Relaxed crystal structures

NiSnO3 (R-3), relaxed in r2SCAN+U+rVV10:
{"group": "R-3", "cell": {"a": 5.246, "c": 13.917}, "sites": [["Ni", "6c", 0, 0, 0.1468], ["Sn", "6c", 0, 0, 0.354], ["O", "18f", 0.0021, 0.3012, 0.2508]]}

NiMoO4 (R-3), relaxed in r2SCAN+U+rVV10:
{"group": "R-3", "cell": {"a": 5.06, "c": 21.443}, "sites": [["Ni", "6c", 0, 0, 0.3325], ["Mo", "6c", 0, 0, 0.0848], ["O", "6c", 0, 0, 0.1637], ["O", "18f", 0.3314, -0.0037, 0.0541]]}

NiCrO4 (R-3), relaxed in r2SCAN+U+rVV10:
{"group": "R-3", "cell": {"a": 4.914, "c": 20.863}, "sites": [["Ni", "6c", 0, 0, 0.3328], ["Cr", "6c", 0, 0, 0.0833], ["O", "6c", 0, 0, 0.1581], ["O", "18f", 0.3214, -0.0018, 0.0553]]}

NiReSbO7 (P-3), relaxed in r2SCAN+U+rVV10:
{"group": "P-3", "cell": {"a": 5.17, "c": 11.43}, "sites": [["Ni", "2c", 0, 0, 0.1912], ["Sb", "2d", "1/3", "2/3", 0.0021], ["Re", "2d", "2/3", "1/3", 0.3514], ["O", "2d", "2/3", "1/3", 0.5003], ["O", "6g", 0.353, 0.0012, 0.0935], ["O", "6g", 0.3292, 0.2856, 0.2997]]}

NiTcSbO7 (P-3), relaxed in r2SCAN+U+rVV10:
{"group": "P-3", "cell": {"a": 5.162, "c": 11.386}, "sites": [["Ni", "2c", 0, 0, 0.192], ["Sb", "2d", "1/3", "2/3", 0.0017], ["Tc", "2d", "2/3", "1/3", 0.3517], ["O", "2d", "2/3", "1/3", 0.4994], ["O", "6g", 0.3524, 0.0007, 0.0939], ["O", "6g", 0.331, 0.2864, 0.3003]]}

BiNi2Re2SbO14 (P3), relaxed in r2SCAN+U+rVV10:
{"group": "P3", "cell": {"a": 5.274, "c": 11.332}, "sites": [["Ni", "1a", 0, 0, 0.192], ["Ni", "1a", 0, 0, 0.8043], ["Sb", "1b", "1/3", "2/3", 0.0011], ["Bi", "1c", "2/3", "1/3", 0.9962], ["Re", "1c", "2/3", "1/3", 0.3525], ["Re", "1b", "1/3", "2/3", 0.6452], ["O", "1c", "2/3", "1/3", 0.5028], ["O", "1b", "1/3", "2/3", 0.495], ["O", "3d", 0.3394, -0.0146, 0.0958], ["O", "3d", -0.355, -0.0165, 0.9016], ["O", "3d", 0.3308, 0.273, 0.3005], ["O", "3d", -0.331, -0.277, 0.6959]]}

BiNi2TaRe2O14 (P3), relaxed in r2SCAN+U+rVV10:
{"group": "P3", "cell": {"a": 5.265, "c": 11.35}, "sites": [["Ni", "1a", 0, 0, 0.193], ["Ni", "1a", 0, 0, 0.8039], ["Ta", "1b", "1/3", "2/3", 0.0154], ["Bi", "1c", "2/3", "1/3", 0.9822], ["Re", "1c", "2/3", "1/3", 0.351], ["Re", "1b", "1/3", "2/3", 0.6469], ["O", "1c", "2/3", "1/3", 0.5009], ["O", "1b", "1/3", "2/3", 0.4969], ["O", "3d", 0.3429, -0.0058, 0.0952], ["O", "3d", -0.3556, -0.0271, 0.9022], ["O", "3d", 0.3313, 0.2787, 0.3001], ["O", "3d", -0.3316, -0.2824, 0.6965]]}

Ni2VRe2SbO14 (P3), relaxed in r2SCAN+U+rVV10:
{"group": "P3", "cell": {"a": 5.043, "c": 11.493}, "sites": [["Ni", "1a", 0, 0, 0.189], ["Ni", "1a", 0, 0, 0.8148], ["V", "1b", "1/3", "2/3", 0.0151], ["Sb", "1c", "2/3", "1/3", 0.9901], ["Re", "1c", "2/3", "1/3", 0.3498], ["Re", "1b", "1/3", "2/3", 0.6546], ["O", "1c", "2/3", "1/3", 0.4975], ["O", "1b", "1/3", "2/3", 0.5064], ["O", "3d", 0.3544, -0.0086, 0.0925], ["O", "3d", -0.3623, -0.0208, 0.912], ["O", "3d", 0.3269, 0.2982, 0.2976], ["O", "3d", -0.3274, -0.3021, 0.7052]]}

Ni2SnRe2TeO14 (P3), relaxed in r2SCAN+U+rVV10:
{"group": "P3", "cell": {"a": 5.187, "c": 11.397}, "sites": [["Ni", "1a", 0, 0, 0.192], ["Ni", "1a", 0, 0, 0.8096], ["Te", "1b", "1/3", "2/3", 0.0037], ["Sn", "1c", "2/3", "1/3", 0.9992], ["Re", "1c", "2/3", "1/3", 0.353], ["Re", "1b", "1/3", "2/3", 0.6499], ["O", "1c", "2/3", "1/3", 0.5024], ["O", "1b", "1/3", "2/3", 0.5006], ["O", "3d", 0.3435, -0.0168, 0.0956], ["O", "3d", -0.3612, -0.0192, 0.9081], ["O", "3d", 0.3292, 0.2807, 0.3007], ["O", "3d", -0.3296, -0.2864, 0.7008]]}

PbNi2Re2TeO14 (P3), relaxed in r2SCAN+U+rVV10:
{"group": "P3", "cell": {"a": 5.285, "c": 11.289}, "sites": [["Ni", "1a", 0, 0, 0.192], ["Ni", "1a", 0, 0, 0.8049], ["Te", "1b", "1/3", "2/3", 0.0026], ["Pb", "1c", "2/3", "1/3", 0.9969], ["Re", "1c", "2/3", "1/3", 0.3531], ["Re", "1b", "1/3", "2/3", 0.6461], ["O", "1c", "2/3", "1/3", 0.504], ["O", "1b", "1/3", "2/3", 0.4953], ["O", "3d", 0.3319, -0.0306, 0.0972], ["O", "3d", -0.3634, -0.0328, 0.9036], ["O", "3d", 0.3306, 0.2683, 0.3005], ["O", "3d", -0.3312, -0.2781, 0.6961]]}

Ni2TiRe2TeO14 (P3), relaxed in r2SCAN+U+rVV10:
{"group": "P3", "cell": {"a": 5.088, "c": 11.482}, "sites": [["Ni", "1a", 0, 0, 0.192], ["Ni", "1a", 0, 0, 0.8146], ["Te", "1b", "1/3", "2/3", 0.008], ["Ti", "1c", "2/3", "1/3", 0.9973], ["Re", "1c", "2/3", "1/3", 0.3526], ["Re", "1b", "1/3", "2/3", 0.6542], ["O", "1c", "2/3", "1/3", 0.5009], ["O", "1b", "1/3", "2/3", 0.5061], ["O", "3d", 0.354, -0.0027, 0.0947], ["O", "3d", -0.3601, -0.0086, 0.9131], ["O", "3d", 0.3276, 0.2932, 0.3009], ["O", "3d", -0.3279, -0.2952, 0.7058]]}

Ni2TiRe2TeO14 (P-31c), relaxed in r2SCAN+U+rVV10:
{"group": "P-31c", "cell": {"a": 5.094, "c": 22.917}, "sites": [["Ni", "4e", 0, 0, 0.3442], ["Te", "2c", "1/3", "2/3", 0.25], ["Ti", "2d", "2/3", "1/3", 0.25], ["Re", "4f", "2/3", "1/3", 0.4249], ["O", "4f", "2/3", "1/3", 0.4992], ["O", "12i", 0.3526, -0.0059, 0.2954], ["O", "12i", 0.3277, 0.2915, 0.3988]]}

Ni2TiRe2TeO14 (R3), relaxed in r2SCAN+U+rVV10:
{"group": "R3", "cell": {"a": 5.122, "c": 35.179}, "sites": [["Ni", "3a", 0, 0, 0.7369], ["Ni", "3a", 0, 0, 0.9375], ["Ti", "3a", 0, 0, 0.6582], ["Te", "3a", 0, 0, 0.3359], ["Re", "3a", 0, 0, 0.1199], ["Re", "3a", 0, 0, 0.5507], ["O", "3a", 0, 0, 0.1683], ["O", "3a", 0, 0, 0.5022], ["O", "9b", 0.3977, 0.0157, 0.0294], ["O", "9b", 0.6413, 0.979, 0.9693], ["O", "9b", 0.9628, 0.6644, 0.1031], ["O", "9b", 0.7138, 0.6714, 0.9015]]}
